Relaxed structures: Cmc21 HfGeTe4(010) on Fd-3m Si(100)

3 cells of HfGeTe4(010) on 9 of Si(100), with [10-1] along [011]; the film is strained by +2.6% and −1.9% in the plane and −0.1% along its normal. The learned potential PET-MAD placed the film on the substrate, for up to three pairs of terminations. DFT then relaxed up to 6 Å on each side of the interface, with the rest of the substrate held and the rest of the film rigid, and the same atoms of each slab alone.

The interface (18 Ge, 18 H, 18 Hf, 153 Si and 72 Te atoms), relaxed in r2SCAN+rVV10:
279
Lattice="-11.5209 0 0 -3.8403 -11.5209 0 0 0 61.44" pbc="T T F"
H -13.438 -9.861 6.728
H -9.598 -9.861 6.728
H -5.758 -9.861 6.728
H -13.438 -6.021 6.728
H -9.598 -6.021 6.728
H -5.758 -6.021 6.728
H -9.598 -2.181 6.728
H -5.758 -2.181 6.728
H -1.918 -2.181 6.728
H -13.447 -7.83 7.878
H -9.606 -7.83 7.878
H -5.766 -7.83 7.878
H -9.606 -3.99 7.878
H -5.766 -3.99 7.878
H -1.926 -3.99 7.878
H -9.606 -0.15 7.878
H -5.766 -0.15 7.878
H -1.926 -0.15 7.878
Si -13.441 -9.298 8.101
Si -9.601 -9.298 8.101
Si -5.761 -9.298 8.101
Si -9.601 -5.457 8.101
Si -5.761 -5.457 8.101
Si -1.921 -5.457 8.101
Si -9.601 -1.617 8.101
Si -5.761 -1.617 8.101
Si -1.921 -1.617 8.101
Si -11.522 -9.625 9.393
Si -7.682 -9.625 9.393
Si -3.842 -9.625 9.393
Si -11.522 -5.785 9.393
Si -7.682 -5.785 9.393
Si -3.842 -5.785 9.393
Si -11.522 -1.945 9.393
Si -7.682 -1.945 9.393
Si -3.842 -1.945 9.393
Si -11.521 -7.703 10.749
Si -7.68 -7.703 10.749
Si -3.84 -7.703 10.749
Si -11.521 -3.863 10.749
Si -7.68 -3.863 10.749
Si -3.84 -3.863 10.749
Si -11.521 -0.022 10.749
Si -7.68 -0.022 10.749
Si -3.84 -0.022 10.749
Si -13.441 -11.519 12.105
Si -9.601 -11.519 12.105
Si -5.761 -11.519 12.105
Si -13.441 -7.679 12.105
Si -9.601 -7.679 12.105
Si -5.761 -7.679 12.105
Si -9.601 -3.838 12.105
Si -5.761 -3.838 12.105
Si -1.921 -3.838 12.105
Si -13.441 -9.601 13.46
Si -9.601 -9.601 13.46
Si -5.76 -9.601 13.46
Si -9.601 -5.76 13.46
Si -5.76 -5.76 13.46
Si -1.92 -5.76 13.46
Si -9.601 -1.92 13.46
Si -5.76 -1.92 13.46
Si -1.92 -1.92 13.46
Si -11.521 -9.601 14.817
Si -7.681 -9.601 14.817
Si -3.84 -9.601 14.817
Si -11.521 -5.76 14.817
Si -7.681 -5.76 14.817
Si -3.84 -5.76 14.817
Si -11.521 -1.92 14.817
Si -7.681 -1.92 14.817
Si -3.84 -1.92 14.817
Si -11.521 -7.681 16.175
Si -7.681 -7.681 16.175
Si -3.84 -7.681 16.175
Si -11.521 -3.84 16.175
Si -7.681 -3.84 16.175
Si -3.84 -3.84 16.175
Si -7.681 0 16.175
Si -3.84 0 16.175
Si 0 0 16.175
Si -13.441 -7.681 17.533
Si -9.601 -7.681 17.533
Si -5.76 -7.681 17.533
Si -9.601 -3.84 17.533
Si -5.76 -3.84 17.533
Si -1.92 -3.84 17.533
Si -9.601 0 17.533
Si -5.76 0 17.533
Si -1.92 0 17.533
Si -13.441 -9.601 18.891
Si -9.601 -9.601 18.891
Si -5.76 -9.601 18.891
Si -9.601 -5.76 18.891
Si -5.76 -5.76 18.891
Si -1.92 -5.76 18.891
Si -9.601 -1.92 18.891
Si -5.76 -1.92 18.891
Si -1.92 -1.92 18.891
Si -11.521 -9.601 20.248
Si -7.681 -9.601 20.248
Si -3.84 -9.601 20.248
Si -11.521 -5.76 20.248
Si -7.681 -5.76 20.248
Si -3.84 -5.76 20.248
Si -11.521 -1.92 20.248
Si -7.681 -1.92 20.248
Si -3.84 -1.92 20.248
Si -11.521 -7.681 21.606
Si -7.681 -7.681 21.606
Si -3.84 -7.681 21.606
Si -11.521 -3.84 21.606
Si -7.681 -3.84 21.606
Si -3.84 -3.84 21.606
Si -7.681 0 21.606
Si -3.84 0 21.606
Si 0 0 21.606
Si -13.441 -7.681 22.964
Si -9.601 -7.681 22.964
Si -5.76 -7.681 22.964
Si -9.601 -3.84 22.964
Si -5.76 -3.84 22.964
Si -1.92 -3.84 22.964
Si -9.601 0 22.964
Si -5.76 0 22.964
Si -1.92 0 22.964
Si -13.441 -9.601 24.322
Si -9.601 -9.601 24.322
Si -5.76 -9.601 24.322
Si -9.601 -5.76 24.322
Si -5.76 -5.76 24.322
Si -1.92 -5.76 24.322
Si -9.601 -1.92 24.322
Si -5.76 -1.92 24.322
Si -1.92 -1.92 24.322
Si -11.51 -5.773 25.62
Si -3.861 -5.799 25.648
Si -11.518 -1.842 25.632
Si -11.506 -9.746 25.666
Si -3.844 -9.567 25.684
Si -7.687 -9.497 25.695
Si -7.666 -2.026 25.709
Si -3.852 -1.878 25.701
Si -7.676 -5.757 25.785
Si -11.423 -7.761 26.855
Si -11.422 -3.79 26.868
Si -15.326 -11.468 27.041
Si -7.783 -11.4 27.016
Si -3.873 -3.888 26.962
Si -3.836 -7.666 27.084
Si -7.627 -0.169 27.088
Si -7.749 -7.652 27.223
Si -7.668 -3.86 27.237
Si -1.849 -3.911 28.102
Si -13.298 -7.754 28.221
Si -5.816 -11.428 28.275
Si -9.586 -0.18 28.412
Si -9.776 -7.763 28.505
Si -9.723 -3.886 28.461
Si -9.603 -11.421 28.558
Si -5.724 -7.591 28.553
Si -5.611 -3.761 28.59
Si -2.458 -1.963 29.216
Si -12.514 -5.804 29.263
Si -12.701 -9.695 29.41
Si -4.781 -1.795 29.716
Si -5.644 -9.588 29.777
Si -10.188 -5.801 29.782
Si -5.206 -5.666 29.926
Si -9.604 -2.035 29.936
Si -10.28 -9.614 29.987
Te -3.456 -9.764 31.071
Te -2.825 -5.819 31.063
Te -0.842 -2.124 31.112
Te -6.667 -9.209 32.151
Te -4.243 -1.452 32.344
Te -5.693 -5.276 32.47
Te -12.65 -8.66 32.975
Te -11.507 -4.949 32.95
Te -10.047 -1.029 33.067
Hf -4.091 -7.758 33.165
Hf -2.884 -3.9 33.241
Hf -1.421 -0.108 33.153
Te -9.75 -9.944 34.56
Te -8.522 -6.132 34.581
Te -7.217 -2.269 34.589
Ge -13.017 -10.702 34.734
Ge -11.782 -6.898 34.75
Ge -10.515 -3.13 34.687
Te -4.024 -9.879 35.178
Te -2.804 -6.072 35.232
Te -1.485 -2.207 35.185
Ge -7.327 -10.858 35.25
Ge -6.079 -7.033 35.267
Ge -4.804 -3.16 35.275
Hf -9.864 -7.769 36.577
Hf -8.583 -3.934 36.559
Hf -7.281 -0.055 36.565
Te -7.05 -8.8 37.053
Te -5.77 -4.959 37.053
Te -4.49 -1.119 37.053
Te -12.44 -8.986 37.354
Te -11.16 -5.146 37.354
Te -9.88 -1.305 37.354
Te -10.196 -9.805 38.697
Te -8.916 -5.965 38.697
Te -7.636 -2.124 38.697
Te -3.792 -7.878 39.324
Te -2.512 -4.037 39.324
Te -1.232 -0.197 39.324
Te -7.324 -10.921 40.668
Te -6.044 -7.081 40.668
Te -4.764 -3.241 40.668
Te -13.447 -10.709 40.968
Te -12.167 -6.869 40.968
Te -10.886 -3.028 40.968
Hf -4.733 -9.668 41.477
Hf -3.453 -5.828 41.477
Hf -2.173 -1.988 41.477
Te -9.076 -8.037 42.648
Te -7.796 -4.197 42.648
Te -6.516 -0.357 42.648
Ge -12.427 -8.939 42.703
Ge -11.147 -5.099 42.703
Ge -9.867 -1.259 42.703
Ge -6.671 -8.954 43.409
Ge -5.391 -5.113 43.409
Ge -4.111 -1.273 43.409
Te -3.316 -8.033 43.465
Te -2.036 -4.192 43.465
Te -0.756 -0.352 43.465
Hf -10.493 -9.669 44.635
Hf -9.213 -5.829 44.635
Hf -7.933 -1.988 44.635
Te -7.69 -10.72 45.144
Te -6.41 -6.879 45.144
Te -5.13 -3.039 45.144
Te -13.08 -10.906 45.445
Te -11.8 -7.066 45.445
Te -10.52 -3.225 45.445
Te -9.556 -7.885 46.788
Te -8.276 -4.045 46.788
Te -6.996 -0.204 46.788
Te -4.432 -9.798 47.415
Te -3.152 -5.958 47.415
Te -1.872 -2.117 47.415
Te -6.684 -9.001 48.759
Te -5.404 -5.161 48.759
Te -4.124 -1.32 48.759
Te -12.807 -8.789 49.059
Te -11.527 -4.949 49.059
Te -10.246 -1.108 49.059
Hf -4.093 -7.748 49.568
Hf -2.812 -3.908 49.568
Hf -1.532 -0.067 49.568
Te -9.723 -9.964 50.711
Te -8.443 -6.123 50.711
Te -7.163 -2.283 50.711
Ge -13.076 -10.84 50.793
Ge -11.796 -7 50.793
Ge -10.515 -3.16 50.793
Ge -7.31 -10.839 51.482
Ge -6.03 -6.999 51.482
Ge -4.75 -3.159 51.482
Te -3.957 -9.955 51.556
Te -2.677 -6.115 51.556
Te -1.397 -2.275 51.556
Hf -9.877 -7.757 52.701
Hf -8.597 -3.917 52.701
Hf -7.317 -0.076 52.701
Te -7.023 -8.794 53.223
Te -5.743 -4.953 53.223
Te -4.463 -1.113 53.223
Te -12.461 -8.992 53.579
Te -11.181 -5.151 53.579
Te -9.901 -1.311 53.579
Te -10.161 -9.822 54.809
Te -8.881 -5.982 54.809
Te -7.601 -2.142 54.809

The strained slab of Cmc21 HfGeTe4(010) alone (18 Ge, 18 Hf and 72 Te atoms), relaxed in r2SCAN+rVV10:
108
Lattice="-11.5209 0 0 -3.8403 -11.5209 0 0 0 38.4" pbc="T T F"
Te -4.368 -9.863 7.427
Te -3.088 -6.023 7.427
Te -1.808 -2.183 7.427
Te -6.65 -9.047 8.689
Te -5.37 -5.207 8.689
Te -4.089 -1.367 8.689
Te -12.76 -8.823 9.012
Te -11.48 -4.984 9.012
Te -10.2 -1.142 9.013
Hf -4.073 -7.805 9.547
Hf -2.793 -3.965 9.547
Hf -1.513 -0.124 9.547
Ge -13.014 -10.884 10.747
Te -9.681 -9.997 10.706
Ge -11.734 -7.044 10.747
Te -8.401 -6.157 10.706
Ge -10.454 -3.204 10.747
Te -7.121 -2.317 10.706
Ge -7.267 -10.898 11.468
Te -3.914 -10.007 11.527
Ge -5.987 -7.057 11.468
Te -2.634 -6.167 11.527
Ge -4.707 -3.217 11.468
Te -1.354 -2.326 11.527
Hf -9.819 -7.796 12.689
Hf -8.539 -3.956 12.689
Hf -7.258 -0.115 12.689
Te -7.01 -8.839 13.195
Te -5.73 -4.998 13.195
Te -4.45 -1.158 13.195
Te -12.4 -9.025 13.497
Te -11.12 -5.185 13.497
Te -9.84 -1.345 13.497
Te -10.156 -9.844 14.839
Te -8.876 -6.004 14.839
Te -7.596 -2.164 14.839
Te -3.752 -7.917 15.467
Te -2.472 -4.077 15.467
Te -1.192 -0.236 15.467
Te -7.284 -10.96 16.811
Te -6.004 -7.12 16.811
Te -4.724 -3.28 16.811
Te -13.407 -10.748 17.111
Te -12.127 -6.908 17.111
Te -10.847 -3.068 17.111
Hf -4.693 -9.707 17.619
Hf -3.413 -5.867 17.619
Hf -2.133 -2.027 17.619
Ge -12.387 -8.979 18.846
Te -9.036 -8.077 18.79
Ge -11.107 -5.138 18.846
Te -7.756 -4.237 18.79
Ge -9.827 -1.298 18.846
Te -6.476 -0.396 18.79
Ge -6.631 -8.993 19.551
Te -3.276 -8.072 19.608
Ge -5.351 -5.153 19.551
Te -1.996 -4.231 19.608
Ge -4.071 -1.312 19.551
Te -0.716 -0.391 19.608
Hf -10.453 -9.708 20.777
Hf -9.173 -5.868 20.777
Hf -7.893 -2.027 20.777
Te -7.65 -10.759 21.286
Te -6.37 -6.919 21.286
Te -5.09 -3.078 21.286
Te -13.04 -10.945 21.588
Te -11.76 -7.105 21.588
Te -10.48 -3.265 21.588
Te -9.516 -7.924 22.93
Te -8.236 -4.084 22.93
Te -6.956 -0.244 22.93
Te -4.392 -9.837 23.558
Te -3.112 -5.997 23.558
Te -1.832 -2.157 23.558
Te -6.644 -9.04 24.902
Te -5.364 -5.2 24.902
Te -4.084 -1.36 24.902
Te -12.767 -8.828 25.202
Te -11.487 -4.988 25.202
Te -10.207 -1.147 25.202
Hf -4.053 -7.787 25.71
Hf -2.773 -3.947 25.71
Hf -1.492 -0.107 25.71
Ge -13.036 -10.88 26.935
Te -9.683 -10.003 26.854
Ge -11.756 -7.039 26.935
Te -8.403 -6.163 26.854
Ge -10.476 -3.199 26.935
Te -7.123 -2.322 26.854
Ge -7.271 -10.879 27.625
Ge -5.99 -7.038 27.625
Ge -4.71 -3.198 27.625
Te -3.918 -9.995 27.699
Te -2.637 -6.154 27.699
Te -1.357 -2.314 27.699
Hf -9.837 -7.796 28.843
Hf -8.557 -3.956 28.843
Hf -7.277 -0.116 28.843
Te -6.983 -8.833 29.366
Te -5.703 -4.993 29.366
Te -4.423 -1.152 29.366
Te -12.421 -9.031 29.722
Te -11.141 -5.191 29.722
Te -9.861 -1.35 29.722
Te -10.121 -9.862 30.951
Te -8.841 -6.021 30.951
Te -7.561 -2.181 30.951
